Relaxed structures from a DFT study of an adlayer of atomic N on Si-terminated hexagonal MoSi2(10-11)

They can include metastable forms and reference structures, such as a clean host or a free molecule. Learned potentials proposed many of the starting structures, and made any amorphous part.

A slab (Mo18NSi42), relaxed in rev-vdW-DF2 with the first 27 atoms held:
61
Lattice="10.3614 0 0 -1.1248 10.3002 0 0 0 22.5" pbc="T T F"
Si 4.466 0.665 6
Si 9.451 2.389 6.018
Si 7.545 4.098 6
Si 2.169 5.822 6.018
Si 0.262 7.532 6
Si 5.248 9.255 6.018
Si 1.502 1.751 6.596
Si 4.58 5.184 6.596
Si 7.659 8.617 6.596
Si 7.383 1.099 7.139
Mo 5.476 2.832 7.148
Si 0.1 4.532 7.139
Mo 8.555 6.265 7.148
Si 3.179 7.965 7.139
Mo 1.273 9.699 7.148
Mo 9.818 0.487 7.717
Mo 2.536 3.92 7.717
Mo 5.614 7.354 7.717
Si 3.408 1.566 8.296
Mo 8.417 3.292 8.287
Si 6.487 4.999 8.296
Mo 1.134 6.726 8.287
Si -0.796 8.433 8.296
Mo 4.213 10.159 8.287
Si 0.491 2.657 8.839
Si 3.57 6.09 8.839
Si 6.649 9.524 8.839
Si 1.377 0.372 9.355
Si 6.37 2.12 9.423
Si 4.464 3.81 9.382
Si 9.448 5.529 9.433
Si 7.549 7.237 9.368
Si 2.154 8.968 9.435
Si 8.776 1.49 10.085
Si 1.499 4.906 10.102
Si 4.563 8.346 10.068
Si 4.285 0.834 10.527
Mo 2.358 2.532 10.496
Mo 5.413 5.995 10.483
Mo 8.502 9.427 10.474
Si 7.364 4.278 10.596
Si 0.061 7.709 10.58
Mo 6.704 0.211 11.144
Mo 9.806 3.633 11.203
Mo 2.498 7.077 11.187
Mo 5.276 3.058 11.606
Mo 8.327 6.493 11.602
Mo 1.025 9.9 11.625
Si 0.288 1.259 11.838
Si 3.378 4.711 11.873
Si 6.463 8.158 11.874
Si 7.672 2.401 12.233
Si 0.382 5.886 12.235
Si 3.463 9.362 12.351
Si 8.734 0.005 12.828
Si 6.295 5.18 12.825
Si 1.563 3.329 12.852
Si 4.569 6.916 12.856
Si 9.317 8.588 12.856
Si 3.453 1.8 12.99
N 3.412 0.049 13.251

A slab (Mo18NSi42), relaxed in rev-vdW-DF2 with the first 27 atoms held:
61
Lattice="10.3614 0 0 -1.1248 10.3002 0 0 0 22.5" pbc="T T F"
Si 4.466 0.665 6
Si 9.451 2.389 6.018
Si 7.545 4.098 6
Si 2.169 5.822 6.018
Si 0.262 7.532 6
Si 5.248 9.255 6.018
Si 1.502 1.751 6.596
Si 4.58 5.184 6.596
Si 7.659 8.617 6.596
Si 7.383 1.099 7.139
Mo 5.476 2.832 7.148
Si 0.1 4.532 7.139
Mo 8.555 6.265 7.148
Si 3.179 7.965 7.139
Mo 1.273 9.699 7.148
Mo 9.818 0.487 7.717
Mo 2.536 3.92 7.717
Mo 5.614 7.354 7.717
Si 3.408 1.566 8.296
Mo 8.417 3.292 8.287
Si 6.487 4.999 8.296
Mo 1.134 6.726 8.287
Si -0.796 8.433 8.296
Mo 4.213 10.159 8.287
Si 0.491 2.657 8.839
Si 3.57 6.09 8.839
Si 6.649 9.524 8.839
Si 1.396 0.374 9.365
Si 6.376 2.112 9.425
Si 4.475 3.798 9.368
Si 9.44 5.538 9.444
Si 7.545 7.239 9.372
Si 2.155 8.961 9.419
Si 8.775 1.496 10.088
Si 1.475 4.9 10.078
Si 4.561 8.334 10.067
Mo 2.358 2.529 10.497
Mo 5.42 5.98 10.475
Mo 8.508 9.442 10.48
Si 4.289 0.822 10.558
Si 7.377 4.273 10.603
Si 0.067 7.7 10.555
Mo 6.708 0.179 11.164
Mo 9.786 3.623 11.245
Mo 2.492 7.025 11.2
Mo 5.277 3.048 11.619
Mo 8.341 6.524 11.598
Mo 1.075 9.892 11.597
Si 3.431 4.713 11.738
Si 0.307 1.194 11.847
Si 6.438 8.123 11.811
Si 3.479 9.249 12.218
Si 7.646 2.37 12.257
Si 0.353 5.952 12.382
Si 6.345 5.167 12.828
Si 4.556 6.818 12.841
Si -0.941 8.612 12.811
Si 7.581 10.268 12.846
Si 3.385 1.615 12.871
Si 1.478 3.056 12.967
N 0.385 4.358 13.069

A slab (Mo18NSi42), relaxed in rev-vdW-DF2 with the first 27 atoms held:
61
Lattice="10.3614 0 0 -1.1248 10.3002 0 0 0 22.5" pbc="T T F"
Si 4.466 0.665 6
Si 9.451 2.389 6.018
Si 7.545 4.098 6
Si 2.169 5.822 6.018
Si 0.262 7.532 6
Si 5.248 9.255 6.018
Si 1.502 1.751 6.596
Si 4.58 5.184 6.596
Si 7.659 8.617 6.596
Si 7.383 1.099 7.139
Mo 5.476 2.832 7.148
Si 0.1 4.532 7.139
Mo 8.555 6.265 7.148
Si 3.179 7.965 7.139
Mo 1.273 9.699 7.148
Mo 9.818 0.487 7.717
Mo 2.536 3.92 7.717
Mo 5.614 7.354 7.717
Si 3.408 1.566 8.296
Mo 8.417 3.292 8.287
Si 6.487 4.999 8.296
Mo 1.134 6.726 8.287
Si -0.796 8.433 8.296
Mo 4.213 10.159 8.287
Si 0.491 2.657 8.839
Si 3.57 6.09 8.839
Si 6.649 9.524 8.839
Si 1.39 0.37 9.37
Si 6.35 2.115 9.447
Si 4.463 3.816 9.389
Si 9.451 5.533 9.441
Si 7.561 7.222 9.38
Si 2.163 8.991 9.416
Si 8.753 1.466 10.061
Si 1.501 4.902 10.079
Si 4.573 8.36 10.068
Mo 2.327 2.544 10.467
Mo 5.452 6.019 10.462
Mo 8.507 9.405 10.469
Si 4.271 0.86 10.608
Si 7.347 4.29 10.599
Si 0.086 7.672 10.635
Mo 2.541 7.109 11.086
Mo 6.709 0.195 11.178
Mo 9.771 3.579 11.173
Mo 8.374 6.484 11.633
Mo 1.068 9.918 11.614
Mo 5.184 3.11 11.656
Si 0.269 1.213 11.771
Si 6.515 8.144 11.788
Si 3.287 4.781 12.011
Si 7.611 2.423 12.219
Si 3.469 9.273 12.222
Si 0.475 5.675 12.27
Si 3.161 1.762 12.847
Si 6.321 5.197 12.832
Si 4.577 6.932 12.781
Si 9.398 8.586 12.832
Si 7.659 10.289 12.84
Si 1.302 3.305 12.906
N 1.903 4.965 13.215

A slab (Mo18NSi42), relaxed in rev-vdW-DF2 with the first 27 atoms held:
61
Lattice="10.3614 0 0 -1.1248 10.3002 0 0 0 22.5" pbc="T T F"
Si 4.466 0.665 6
Si 9.451 2.389 6.018
Si 7.545 4.098 6
Si 2.169 5.822 6.018
Si 0.262 7.532 6
Si 5.248 9.255 6.018
Si 1.502 1.751 6.596
Si 4.58 5.184 6.596
Si 7.659 8.617 6.596
Si 7.383 1.099 7.139
Mo 5.476 2.832 7.148
Si 0.1 4.532 7.139
Mo 8.555 6.265 7.148
Si 3.179 7.965 7.139
Mo 1.273 9.699 7.148
Mo 9.818 0.487 7.717
Mo 2.536 3.92 7.717
Mo 5.614 7.354 7.717
Si 3.408 1.566 8.296
Mo 8.417 3.292 8.287
Si 6.487 4.999 8.296
Mo 1.134 6.726 8.287
Si -0.796 8.433 8.296
Mo 4.213 10.159 8.287
Si 0.491 2.657 8.839
Si 3.57 6.09 8.839
Si 6.649 9.524 8.839
Si 1.393 0.384 9.366
Si 6.37 2.137 9.43
Si 4.466 3.809 9.373
Si 9.438 5.524 9.436
Si 7.549 7.238 9.387
Si 2.169 8.974 9.411
Si 8.755 1.477 10.096
Si 1.486 4.901 10.08
Si 4.564 8.323 10.055
Mo 2.374 2.567 10.451
Mo 5.436 5.987 10.473
Mo 8.493 9.429 10.526
Si 4.284 0.85 10.571
Si 7.376 4.268 10.613
Si 0.097 7.698 10.573
Mo 6.645 0.192 11.095
Mo 2.512 7.03 11.149
Mo 9.811 3.566 11.222
Mo 5.265 3.083 11.61
Mo 1.122 9.911 11.56
Mo 8.349 6.516 11.653
Si 3.385 4.702 11.836
Si 6.433 8.153 11.828
Si 0.307 1.179 11.88
Si 0.393 5.813 12.222
Si 3.486 9.246 12.203
Si 7.615 2.429 12.329
N 8.54 10.205 12.745
Si 3.269 1.721 12.799
Si 1.475 3.373 12.817
Si 6.28 5.188 12.826
Si 4.559 6.919 12.814
Si -0.807 8.676 12.802
Si 7.98 0.212 13.255

A slab (Mo18N4Si42), relaxed in rev-vdW-DF2 with the first 27 atoms held:
64
Lattice="10.3614 0 0 -1.1248 10.3002 0 0 0 22.5" pbc="T T F"
Si 4.466 0.665 6
Si 9.451 2.389 6.018
Si 7.545 4.098 6
Si 2.169 5.822 6.018
Si 0.262 7.532 6
Si 5.248 9.255 6.018
Si 1.502 1.751 6.596
Si 4.58 5.184 6.596
Si 7.659 8.617 6.596
Si 7.383 1.099 7.139
Mo 5.476 2.832 7.148
Si 0.1 4.532 7.139
Mo 8.555 6.265 7.148
Si 3.179 7.965 7.139
Mo 1.273 9.699 7.148
Mo 9.818 0.487 7.717
Mo 2.536 3.92 7.717
Mo 5.614 7.354 7.717
Si 3.408 1.566 8.296
Mo 8.417 3.292 8.287
Si 6.487 4.999 8.296
Mo 1.134 6.726 8.287
Si -0.796 8.433 8.296
Mo 4.213 10.159 8.287
Si 0.491 2.657 8.839
Si 3.57 6.09 8.839
Si 6.649 9.524 8.839
Si 1.4 0.367 9.354
Si 4.466 3.801 9.364
Si 9.444 5.532 9.418
Si 7.557 7.227 9.361
Si 2.173 8.985 9.443
Si 6.368 2.103 9.472
Si 8.749 1.454 10.053
Si 1.508 4.92 10.06
Si 4.563 8.357 10.076
Mo 2.354 2.568 10.461
Mo 8.522 9.396 10.475
Si 4.304 0.864 10.588
Si 7.352 4.264 10.552
Mo 5.398 5.989 10.554
Si 0.101 7.702 10.575
Mo 6.708 0.137 11.217
Mo 9.795 3.573 11.169
Mo 2.482 7.063 11.21
Mo 8.396 6.448 11.595
Mo 1.054 9.97 11.604
Si 0.334 1.279 11.696
Mo 5.268 3.062 11.653
Si 6.509 8.061 11.749
Si 3.401 4.665 11.799
Si 0.395 5.787 12.22
Si 3.395 9.378 12.394
Si 7.894 2.599 12.588
Si 3.232 1.766 12.84
Si 1.458 3.414 12.816
Si -0.849 8.499 12.879
Si 7.577 9.89 12.935
N 7.699 0.957 13.035
Si 4.711 6.697 12.983
N 3.4 7.773 13.036
N 6.583 3.525 13.242
Si 6.794 5.261 13.278
N 5.59 6.023 14.2

A slab (Mo18N4Si42), relaxed in rev-vdW-DF2 with the first 27 atoms held:
64
Lattice="10.3614 0 0 -1.1248 10.3002 0 0 0 22.5" pbc="T T F"
Si 4.466 0.665 6
Si 9.451 2.389 6.018
Si 7.545 4.098 6
Si 2.169 5.822 6.018
Si 0.262 7.532 6
Si 5.248 9.255 6.018
Si 1.502 1.751 6.596
Si 4.58 5.184 6.596
Si 7.659 8.617 6.596
Si 7.383 1.099 7.139
Mo 5.476 2.832 7.148
Si 0.1 4.532 7.139
Mo 8.555 6.265 7.148
Si 3.179 7.965 7.139
Mo 1.273 9.699 7.148
Mo 9.818 0.487 7.717
Mo 2.536 3.92 7.717
Mo 5.614 7.354 7.717
Si 3.408 1.566 8.296
Mo 8.417 3.292 8.287
Si 6.487 4.999 8.296
Mo 1.134 6.726 8.287
Si -0.796 8.433 8.296
Mo 4.213 10.159 8.287
Si 0.491 2.657 8.839
Si 3.57 6.09 8.839
Si 6.649 9.524 8.839
Si 1.389 0.361 9.325
Si 4.456 3.795 9.346
Si 9.456 5.541 9.42
Si 7.56 7.226 9.351
Si 6.362 2.116 9.455
Si 2.171 8.976 9.46
Si 8.746 1.464 10.051
Si 1.509 4.91 10.072
Si 4.571 8.341 10.066
Si 4.307 0.821 10.538
Mo 2.36 2.541 10.505
Si 7.382 4.238 10.522
Mo 5.447 5.947 10.527
Mo 8.526 9.4 10.484
Si 0.123 7.718 10.576
Mo 6.703 0.15 11.188
Mo 9.79 3.593 11.185
Mo 2.517 7.043 11.222
Mo 5.242 3.12 11.621
Mo 8.378 6.505 11.588
Mo 1.036 9.976 11.622
Si 0.283 1.242 11.726
Si 6.493 8.114 11.759
Si 3.294 4.627 11.91
Si 0.389 5.815 12.228
Si 7.814 2.704 12.632
Si 3.592 9.517 12.6
Si 1.397 3.242 12.874
Si 4.477 6.467 12.932
Si -0.891 8.545 12.889
Si 7.562 9.993 12.95
Si 3.377 1.875 12.99
Si 6.592 5.351 12.995
N 3.46 7.839 13.013
N 7.664 1.042 13.05
N 3.396 0.134 13.274
N 6.481 3.627 13.279

A slab (Mo18N4Si42), relaxed in rev-vdW-DF2 with the first 27 atoms held:
64
Lattice="10.3614 0 0 -1.1248 10.3002 0 0 0 22.5" pbc="T T F"
Si 4.466 0.665 6
Si 9.451 2.389 6.018
Si 7.545 4.098 6
Si 2.169 5.822 6.018
Si 0.262 7.532 6
Si 5.248 9.255 6.018
Si 1.502 1.751 6.596
Si 4.58 5.184 6.596
Si 7.659 8.617 6.596
Si 7.383 1.099 7.139
Mo 5.476 2.832 7.148
Si 0.1 4.532 7.139
Mo 8.555 6.265 7.148
Si 3.179 7.965 7.139
Mo 1.273 9.699 7.148
Mo 9.818 0.487 7.717
Mo 2.536 3.92 7.717
Mo 5.614 7.354 7.717
Si 3.408 1.566 8.296
Mo 8.417 3.292 8.287
Si 6.487 4.999 8.296
Mo 1.134 6.726 8.287
Si -0.796 8.433 8.296
Mo 4.213 10.159 8.287
Si 0.491 2.657 8.839
Si 3.57 6.09 8.839
Si 6.649 9.524 8.839
Si 1.401 0.379 9.354
Si 6.365 2.119 9.442
Si 4.454 3.787 9.353
Si 9.473 5.509 9.437
Si 7.606 7.179 9.352
Si 2.131 8.982 9.427
Si 4.454 8.328 9.999
Si 8.748 1.456 10.083
Si 1.512 4.914 10.084
Mo 2.354 2.568 10.465
Mo 5.475 5.95 10.537
Mo 8.534 9.386 10.501
Si 4.288 0.851 10.596
Si 7.391 4.243 10.551
Si 0.119 7.702 10.616
Mo 6.689 0.237 11.096
Mo 9.798 3.575 11.214
Mo 2.534 7.029 11.207
Si 6.439 8.196 11.313
Mo 5.248 3.053 11.627
Mo 1.104 9.95 11.6
Si 0.367 1.265 11.707
Mo 8.367 6.522 11.726
Si 3.383 4.678 11.835
Si 0.388 5.813 12.267
Si 3.467 9.231 12.348
Si 7.793 2.286 12.552
Si 3.249 1.735 12.834
Si 1.502 3.398 12.836
Si -0.663 8.634 12.922
N 3.735 7.633 13.013
Si 7.543 9.554 13.043
N 7.683 0.648 13.112
Si 6.759 5.02 13.074
Si 5.257 6.826 13.073
N 6.733 7.912 13.058
N 6.551 3.311 13.272

A slab (Mo18N4Si42), relaxed in rev-vdW-DF2 with the first 27 atoms held:
64
Lattice="10.3614 0 0 -1.1248 10.3002 0 0 0 22.5" pbc="T T F"
Si 4.466 0.665 6
Si 9.451 2.389 6.018
Si 7.545 4.098 6
Si 2.169 5.822 6.018
Si 0.262 7.532 6
Si 5.248 9.255 6.018
Si 1.502 1.751 6.596
Si 4.58 5.184 6.596
Si 7.659 8.617 6.596
Si 7.383 1.099 7.139
Mo 5.476 2.832 7.148
Si 0.1 4.532 7.139
Mo 8.555 6.265 7.148
Si 3.179 7.965 7.139
Mo 1.273 9.699 7.148
Mo 9.818 0.487 7.717
Mo 2.536 3.92 7.717
Mo 5.614 7.354 7.717
Si 3.408 1.566 8.296
Mo 8.417 3.292 8.287
Si 6.487 4.999 8.296
Mo 1.134 6.726 8.287
Si -0.796 8.433 8.296
Mo 4.213 10.159 8.287
Si 0.491 2.657 8.839
Si 3.57 6.09 8.839
Si 6.649 9.524 8.839
Si 4.461 3.795 9.342
Si 7.545 7.231 9.342
Si 1.401 0.365 9.358
Si 9.439 5.539 9.421
Si 2.179 8.981 9.434
Si 6.357 2.095 9.459
Si 1.488 4.92 10.049
Si 8.747 1.467 10.058
Si 4.578 8.339 10.081
Mo 2.341 2.569 10.481
Si 7.375 4.234 10.527
Mo 5.46 5.951 10.528
Si 0.106 7.698 10.537
Mo 8.52 9.395 10.505
Si 4.309 0.851 10.593
Mo 6.716 0.144 11.223
Mo 9.782 3.603 11.197
Mo 2.528 7.042 11.165
Mo 5.241 3.091 11.634
Mo 8.337 6.468 11.586
Mo 1.08 9.958 11.599
Si 0.312 1.269 11.689
Si 6.455 8.073 11.796
Si 3.273 4.591 11.883
Si 0.368 5.891 12.364
Si 3.422 9.285 12.387
Si 7.85 2.639 12.634
Si 3.231 1.743 12.837
Si 1.378 3.344 12.886
Si 4.498 6.348 12.935
Si 7.647 9.901 12.876
N 7.728 0.958 13.035
Si 6.602 5.275 13.053
N 3.443 7.686 13.077
Si -0.591 8.629 13.075
N 6.478 3.53 13.268
N -0.735 6.909 13.305

A slab (Mo18N6Si42), relaxed in rev-vdW-DF2 with the first 27 atoms held:
66
Lattice="10.3614 0 0 -1.1248 10.3002 0 0 0 22.5" pbc="T T F"
Si 4.466 0.665 6
Si 9.451 2.389 6.018
Si 7.545 4.098 6
Si 2.169 5.822 6.018
Si 0.262 7.532 6
Si 5.248 9.255 6.018
Si 1.502 1.751 6.596
Si 4.58 5.184 6.596
Si 7.659 8.617 6.596
Si 7.383 1.099 7.139
Mo 5.476 2.832 7.148
Si 0.1 4.532 7.139
Mo 8.555 6.265 7.148
Si 3.179 7.965 7.139
Mo 1.273 9.699 7.148
Mo 9.818 0.487 7.717
Mo 2.536 3.92 7.717
Mo 5.614 7.354 7.717
Si 3.408 1.566 8.296
Mo 8.417 3.292 8.287
Si 6.487 4.999 8.296
Mo 1.134 6.726 8.287
Si -0.796 8.433 8.296
Mo 4.213 10.159 8.287
Si 0.491 2.657 8.839
Si 3.57 6.09 8.839
Si 6.649 9.524 8.839
Si 7.591 7.18 9.336
Si 1.41 0.366 9.353
Si 4.47 3.753 9.367
Si 9.466 5.567 9.405
Si 2.122 8.955 9.418
Si 6.379 2.07 9.458
Si 1.462 4.891 10.015
Si 4.449 8.332 10.02
Si 8.723 1.458 10.128
Si 4.299 0.828 10.526
Si 7.396 4.176 10.494
Mo 5.466 5.915 10.538
Mo 8.529 9.372 10.535
Mo 2.322 2.547 10.576
Si 0.136 7.663 10.614
Mo 9.815 3.64 10.973
Mo 6.676 0.189 11.158
Mo 2.542 6.97 11.213
Si 6.482 8.153 11.297
Si 3.31 4.661 11.638
Mo 1.122 9.905 11.606
Si 0.332 1.187 11.704
Mo 5.278 3.144 11.737
Mo 8.426 6.475 11.711
Si 0.412 5.744 12.294
Si 3.471 9.228 12.334
Si 3.518 1.542 12.769
Si 8.091 1.915 12.828
N 5.419 5.187 12.839
N 9.84 2.296 12.88
Si 7.151 4.739 12.933
Si -0.621 8.54 12.928
Si 0.993 3.408 13.04
Si 5.121 6.88 12.956
N 3.656 7.683 13.132
N 6.698 7.697 13.069
Si 7.571 9.293 13.177
N 7.677 0.343 13.295
N 6.944 3.086 13.274

A slab (Mo18N6Si42), relaxed in rev-vdW-DF2 with the first 27 atoms held:
66
Lattice="10.3614 0 0 -1.1248 10.3002 0 0 0 22.5" pbc="T T F"
Si 4.466 0.665 6
Si 9.451 2.389 6.018
Si 7.545 4.098 6
Si 2.169 5.822 6.018
Si 0.262 7.532 6
Si 5.248 9.255 6.018
Si 1.502 1.751 6.596
Si 4.58 5.184 6.596
Si 7.659 8.617 6.596
Si 7.383 1.099 7.139
Mo 5.476 2.832 7.148
Si 0.1 4.532 7.139
Mo 8.555 6.265 7.148
Si 3.179 7.965 7.139
Mo 1.273 9.699 7.148
Mo 9.818 0.487 7.717
Mo 2.536 3.92 7.717
Mo 5.614 7.354 7.717
Si 3.408 1.566 8.296
Mo 8.417 3.292 8.287
Si 6.487 4.999 8.296
Mo 1.134 6.726 8.287
Si -0.796 8.433 8.296
Mo 4.213 10.159 8.287
Si 0.491 2.657 8.839
Si 3.57 6.09 8.839
Si 6.649 9.524 8.839
Si 4.476 3.798 9.321
Si 7.538 7.227 9.337
Si 1.385 0.364 9.352
Si 2.162 8.975 9.421
Si 6.372 2.102 9.457
Si 9.435 5.548 9.464
Si 8.816 1.477 10.049
Si 1.461 4.902 10.04
Si 4.599 8.33 10.04
Mo 2.351 2.54 10.548
Si 7.386 4.256 10.54
Mo 5.44 5.97 10.504
Si 0.096 7.672 10.53
Mo 8.516 9.383 10.505
Si 4.313 0.848 10.558
Mo 6.747 0.172 11.199
Mo 9.772 3.611 11.216
Mo 2.525 7.051 11.179
Mo 5.228 3.089 11.604
Mo 8.307 6.561 11.62
Mo 1.059 9.891 11.573
Si 3.369 4.718 11.678
Si 0.341 1.261 11.848
Si 6.434 8.121 11.906
Si 3.46 9.245 12.297
Si 7.769 2.735 12.628
Si 0.536 6.199 12.644
Si 4.52 6.805 12.847
N 7.569 1.016 12.924
Si 1.632 3.389 12.932
Si 7.801 10.232 12.875
N 0.383 4.521 13.005
Si 6.436 5.37 12.976
Si -0.729 8.752 13.038
Si 3.556 1.635 13.195
N 6.415 3.628 13.274
N 9.526 7.038 13.32
N 2.449 10.216 13.322
N 2.381 2.471 14.094

A slab (Mo18N6Si42), relaxed in rev-vdW-DF2 with the first 27 atoms held:
66
Lattice="10.3614 0 0 -1.1248 10.3002 0 0 0 22.5" pbc="T T F"
Si 4.466 0.665 6
Si 9.451 2.389 6.018
Si 7.545 4.098 6
Si 2.169 5.822 6.018
Si 0.262 7.532 6
Si 5.248 9.255 6.018
Si 1.502 1.751 6.596
Si 4.58 5.184 6.596
Si 7.659 8.617 6.596
Si 7.383 1.099 7.139
Mo 5.476 2.832 7.148
Si 0.1 4.532 7.139
Mo 8.555 6.265 7.148
Si 3.179 7.965 7.139
Mo 1.273 9.699 7.148
Mo 9.818 0.487 7.717
Mo 2.536 3.92 7.717
Mo 5.614 7.354 7.717
Si 3.408 1.566 8.296
Mo 8.417 3.292 8.287
Si 6.487 4.999 8.296
Mo 1.134 6.726 8.287
Si -0.796 8.433 8.296
Mo 4.213 10.159 8.287
Si 0.491 2.657 8.839
Si 3.57 6.09 8.839
Si 6.649 9.524 8.839
Si 1.389 0.376 9.341
Si 7.558 7.211 9.296
Si 6.38 2.111 9.445
Si 4.467 3.804 9.355
Si 9.457 5.517 9.412
Si 2.159 8.98 9.425
Si 8.78 1.454 10.066
Si 1.508 4.928 10.074
Si 4.533 8.338 10.108
Mo 2.343 2.572 10.463
Si 0.133 7.674 10.537
Si 4.284 0.859 10.566
Si 7.391 4.225 10.552
Mo 5.513 5.932 10.57
Mo 8.479 9.321 10.551
Mo 6.709 0.237 11.099
Mo 9.814 3.609 11.202
Mo 2.522 7.06 11.185
Mo 8.43 6.482 11.547
Mo 5.212 3.026 11.584
Si 6.452 8.054 11.625
Mo 1.012 9.952 11.563
Si 0.346 1.321 11.707
Si 3.377 4.721 11.863
Si 3.325 9.348 12.301
Si 0.426 5.938 12.4
Si 7.869 2.545 12.595
Si 3.219 1.699 12.827
Si 1.541 3.44 12.851
N 7.723 0.858 12.975
Si -0.71 8.716 13.029
Si 5.86 4.96 13.1
N 9.523 6.924 13.22
N 3.488 7.901 13.2
Si 7.423 9.683 13.197
N 6.561 3.418 13.279
N 6.312 8.354 13.425
Si 4.976 7.338 13.729
N 5.261 5.848 14.368

A slab (Mo18N8Si42), relaxed in rev-vdW-DF2 with the first 27 atoms held:
68
Lattice="10.3614 0 0 -1.1248 10.3002 0 0 0 22.5" pbc="T T F"
Si 4.466 0.665 6
Si 9.451 2.389 6.018
Si 7.545 4.098 6
Si 2.169 5.822 6.018
Si 0.262 7.532 6
Si 5.248 9.255 6.018
Si 1.502 1.751 6.596
Si 4.58 5.184 6.596
Si 7.659 8.617 6.596
Si 7.383 1.099 7.139
Mo 5.476 2.832 7.148
Si 0.1 4.532 7.139
Mo 8.555 6.265 7.148
Si 3.179 7.965 7.139
Mo 1.273 9.699 7.148
Mo 9.818 0.487 7.717
Mo 2.536 3.92 7.717
Mo 5.614 7.354 7.717
Si 3.408 1.566 8.296
Mo 8.417 3.292 8.287
Si 6.487 4.999 8.296
Mo 1.134 6.726 8.287
Si -0.796 8.433 8.296
Mo 4.213 10.159 8.287
Si 0.491 2.657 8.839
Si 3.57 6.09 8.839
Si 6.649 9.524 8.839
Si 1.406 0.361 9.348
Si 7.59 7.184 9.311
Si 6.369 2.081 9.448
Si 4.466 3.775 9.369
Si 9.48 5.588 9.408
Si 2.123 8.967 9.425
Si 1.471 4.872 9.995
Si 4.457 8.322 10.02
Si 8.735 1.48 10.138
Mo 2.338 2.525 10.513
Si 7.447 4.234 10.464
Mo 5.502 5.912 10.546
Mo 8.54 9.387 10.539
Si 4.318 0.842 10.595
Si 0.133 7.677 10.585
Mo 9.811 3.676 11.007
Mo 6.703 0.2 11.139
Mo 2.548 6.929 11.178
Si 6.486 8.15 11.305
Mo 1.114 9.948 11.627
Si 0.343 1.234 11.692
Mo 5.285 3.16 11.692
Mo 8.374 6.487 11.674
Si 3.169 4.54 11.864
Si 3.427 9.178 12.324
Si 0.454 5.867 12.425
Si 3.343 1.777 12.813
Si 8.076 1.895 12.783
N 2.219 3.227 12.757
N 5.388 5.168 12.844
N 9.835 2.35 12.871
Si 7.123 4.728 12.924
Si 5.126 6.873 12.96
N 3.651 7.655 13.14
N 6.686 7.708 13.09
Si -0.491 8.634 13.139
N 6.919 3.064 13.225
Si 7.606 9.271 13.173
N 7.719 0.327 13.298
N -0.625 6.895 13.333
Si 0.604 3.633 13.538

A slab (Mo18N8Si42), relaxed in rev-vdW-DF2 with the first 27 atoms held:
68
Lattice="10.3614 0 0 -1.1248 10.3002 0 0 0 22.5" pbc="T T F"
Si 4.466 0.665 6
Si 9.451 2.389 6.018
Si 7.545 4.098 6
Si 2.169 5.822 6.018
Si 0.262 7.532 6
Si 5.248 9.255 6.018
Si 1.502 1.751 6.596
Si 4.58 5.184 6.596
Si 7.659 8.617 6.596
Si 7.383 1.099 7.139
Mo 5.476 2.832 7.148
Si 0.1 4.532 7.139
Mo 8.555 6.265 7.148
Si 3.179 7.965 7.139
Mo 1.273 9.699 7.148
Mo 9.818 0.487 7.717
Mo 2.536 3.92 7.717
Mo 5.614 7.354 7.717
Si 3.408 1.566 8.296
Mo 8.417 3.292 8.287
Si 6.487 4.999 8.296
Mo 1.134 6.726 8.287
Si -0.796 8.433 8.296
Mo 4.213 10.159 8.287
Si 0.491 2.657 8.839
Si 3.57 6.09 8.839
Si 6.649 9.524 8.839
Si 1.401 0.369 9.323
Si 7.591 7.178 9.332
Si 6.367 2.101 9.449
Si 4.465 3.781 9.367
Si 9.491 5.578 9.405
Si 2.1 8.945 9.436
Si 1.503 4.88 10.045
Si 4.428 8.335 10.013
Si 8.722 1.465 10.124
Si 4.296 0.796 10.531
Mo 2.353 2.505 10.544
Si 7.459 4.235 10.478
Mo 5.486 5.93 10.535
Mo 8.526 9.387 10.528
Si 0.156 7.681 10.615
Mo 9.829 3.648 10.995
Mo 6.676 0.223 11.135
Mo 2.535 6.924 11.251
Si 6.465 8.177 11.277
Mo 1.058 9.905 11.569
Si 0.332 1.225 11.69
Mo 5.304 3.221 11.679
Mo 8.407 6.516 11.684
Si 3.154 4.516 11.907
Si 0.379 5.768 12.302
Si 3.465 9.433 12.528
Si 8.047 1.945 12.791
N 2.263 3.118 12.846
N 5.387 5.232 12.821
Si 3.604 1.893 12.925
N 9.816 2.333 12.878
Si 7.128 4.815 12.939
Si 5.063 6.935 12.918
Si -0.664 8.553 12.929
N 6.656 7.738 13.052
N 3.626 7.783 13.105
N 6.949 3.155 13.248
Si 7.526 9.335 13.168
N 3.439 0.216 13.3
N 7.634 0.386 13.308
Si 0.619 3.593 13.508
